Relaxed structures: Fm-3m TiN(100) on Pm-3m RbCaF3(100)

2 cells of TiN(100) on 1 of RbCaF3(100), with [010] along [010]; the film is strained by +4.8% and +4.8% in the plane and −1.8% along its normal. The learned potential PET-MAD placed the film on the substrate, for up to three pairs of terminations. DFT then relaxed up to 6 Å on each side of the interface, with the rest of the substrate held and the rest of the film rigid, and the same atoms of each slab alone.

The interface (5 Ca, 15 F, 12 N, 5 Rb and 12 Ti atoms), relaxed in r2SCAN+rVV10:
49
Lattice="4.4376 0 0 0 4.4376 0 0 0 46.08" pbc="T T F"
F 2.217 2.223 6.663
Rb 4.436 4.436 6.882
F 2.213 0 8.902
Ca 2.214 2.217 8.865
F 4.434 2.214 8.898
F 2.22 2.222 11.097
Rb 4.432 4.434 11.129
F 2.219 0 13.313
F 0 2.219 13.313
Ca 2.219 2.219 13.313
Rb 0 0 15.532
F 2.219 2.219 15.532
F 2.219 0 17.751
F 0 2.219 17.751
Ca 2.219 2.219 17.751
Rb 0 0 19.97
F 2.219 2.219 19.97
F 2.219 0 22.188
F 0 2.219 22.188
Ca 2.219 2.219 22.188
F 2.219 2.218 24.403
Rb 0.001 0 24.485
Ca 2.22 2.218 26.612
F 0.001 2.217 26.72
F 2.22 4.437 26.72
N 2.22 2.217 28.949
N 0.001 4.436 28.985
Ti 0.001 2.217 29.053
Ti 2.22 4.436 29.053
N 0.001 2.218 31.017
Ti 2.22 2.217 31.049
N 2.22 4.436 31.017
Ti 0.001 4.436 31.055
Ti 0.001 2.218 33.099
N 2.22 2.218 33.121
N 0.001 4.437 33.123
Ti 2.22 4.437 33.099
N 0.003 2.218 35.159
Ti 2.218 2.218 35.176
N 2.222 4.437 35.159
Ti 4.437 4.437 35.176
Ti 0.002 2.216 37.233
Ti 2.22 4.435 37.233
N 2.221 2.216 37.252
N 0.002 4.435 37.252
Ti 2.222 2.215 39.189
Ti 0.004 4.434 39.189
N 0.004 2.218 39.331
N 2.223 4.437 39.331

The slab of Pm-3m RbCaF3(100) alone (5 Ca, 15 F and 5 Rb atoms), relaxed in r2SCAN+rVV10:
25
Lattice="4.4376 0 0 0 4.4376 0 0 0 33.6" pbc="T T F"
F 2.217 2.223 6.835
Rb 4.436 4.436 7.054
Ca 2.214 2.217 9.037
F 2.213 0 9.075
F 4.434 2.214 9.071
F 2.22 2.222 11.27
Rb 4.432 4.434 11.301
F 2.219 0 13.485
F 0 2.219 13.485
Ca 2.219 2.219 13.485
Rb 0 0 15.704
F 2.219 2.219 15.704
F 2.219 0 17.923
F 0 2.219 17.923
Ca 2.219 2.219 17.923
Rb 0 0 20.142
F 2.219 2.219 20.142
F 2.219 0 22.361
F 0 2.219 22.361
Ca 2.219 2.219 22.361
Rb 0.002 0.006 24.61
F 2.221 2.218 24.58
F 2.22 0.002 26.741
F 0.001 2.221 26.721
Ca 2.22 2.221 26.74

The strained slab of Fm-3m TiN(100) alone (12 N and 12 Ti atoms), relaxed in r2SCAN+rVV10:
24
Lattice="4.4376 0 0 0 4.4376 0 0 0 24" pbc="T T F"
N 4.434 0.014 6.817
N 2.215 2.233 6.817
Ti 2.216 0.014 6.949
Ti 4.434 2.232 6.949
N 2.216 0.014 8.877
Ti 4.434 0.014 8.932
Ti 2.216 2.233 8.932
N 4.434 2.233 8.877
Ti 2.216 0.014 10.967
N 4.434 0.014 10.992
N 2.215 2.233 10.992
Ti 4.435 2.233 10.967
N 2.218 0.014 13.027
Ti 4.432 0.015 13.044
Ti 2.213 2.233 13.044
N 4.437 2.233 13.027
Ti 2.216 0.013 15.101
N 4.436 0.013 15.12
N 2.217 2.232 15.12
Ti 4.435 2.232 15.101
Ti 4.437 0.011 17.057
Ti 2.218 2.23 17.057
N 2.219 0.014 17.199
N 0 2.233 17.199

The interface (5 Ca, 15 F, 12 N, 5 Rb and 12 Ti atoms), relaxed in r2SCAN+rVV10:
49
Lattice="4.4376 0 0 0 4.4376 0 0 0 46.08" pbc="T T F"
F 4.434 2.216 6.746
F 2.211 4.437 6.741
Ca 2.216 2.218 6.751
Rb 4.434 0 8.888
F 2.22 2.219 8.909
F 2.219 0 11.131
F 0 2.219 11.131
Ca 2.219 2.219 11.131
Rb 0 0 13.35
F 2.219 2.219 13.35
F 2.219 0 15.569
F 0 2.219 15.569
Ca 2.219 2.219 15.569
Rb 0 0 17.788
F 2.219 2.219 17.788
F 2.219 0 20.006
F 0 2.219 20.006
Ca 2.219 2.219 20.006
Rb 0.006 0.007 22.17
F 2.228 2.223 22.218
F 2.242 0.014 24.34
F 0.016 2.246 24.342
Ca 2.236 2.235 24.45
Rb 0.031 0.053 26.246
F 2.214 2.162 26.675
N 4.428 2.147 28.942
N 2.21 4.365 28.942
Ti 2.212 2.152 28.982
Ti 4.426 4.36 29.154
N 2.21 2.148 30.98
N 4.428 4.365 31.049
Ti 4.429 2.146 31.058
Ti 2.209 4.367 31.058
Ti 2.211 2.147 33.091
N 4.429 2.148 33.123
N 2.209 4.367 33.123
Ti 4.429 4.367 33.108
N 2.211 2.147 35.158
Ti 4.426 2.148 35.175
Ti 2.207 4.367 35.175
N 4.43 4.366 35.158
Ti 2.21 2.146 37.232
Ti 4.428 4.365 37.232
N 4.429 2.146 37.251
N 2.21 4.365 37.251
Ti 4.43 2.145 39.188
Ti 2.212 4.364 39.188
N 2.212 2.148 39.33
N 4.431 4.366 39.33

The slab of Pm-3m RbCaF3(100) alone (5 Ca, 15 F and 5 Rb atoms), relaxed in r2SCAN+rVV10:
25
Lattice="4.4376 0 0 0 4.4376 0 0 0 33.6" pbc="T T F"
F 4.434 2.216 6.846
F 2.211 4.437 6.841
Ca 2.216 2.218 6.851
Rb 4.434 0 8.989
F 2.22 2.219 9.01
F 2.219 0 11.232
F 0 2.219 11.232
Ca 2.219 2.219 11.232
Rb 0 0 13.45
F 2.219 2.219 13.45
F 2.219 0 15.669
F 0 2.219 15.669
Ca 2.219 2.219 15.669
Rb 0 0 17.888
F 2.219 2.219 17.888
F 2.219 0 20.107
F 0 2.219 20.107
Ca 2.219 2.219 20.107
Rb 0.001 0.001 22.295
F 2.22 2.219 22.321
F 2.219 0.001 24.513
F 0.002 2.217 24.508
Ca 2.221 2.22 24.553
Rb 0.003 0 26.534
F 2.225 2.224 26.746
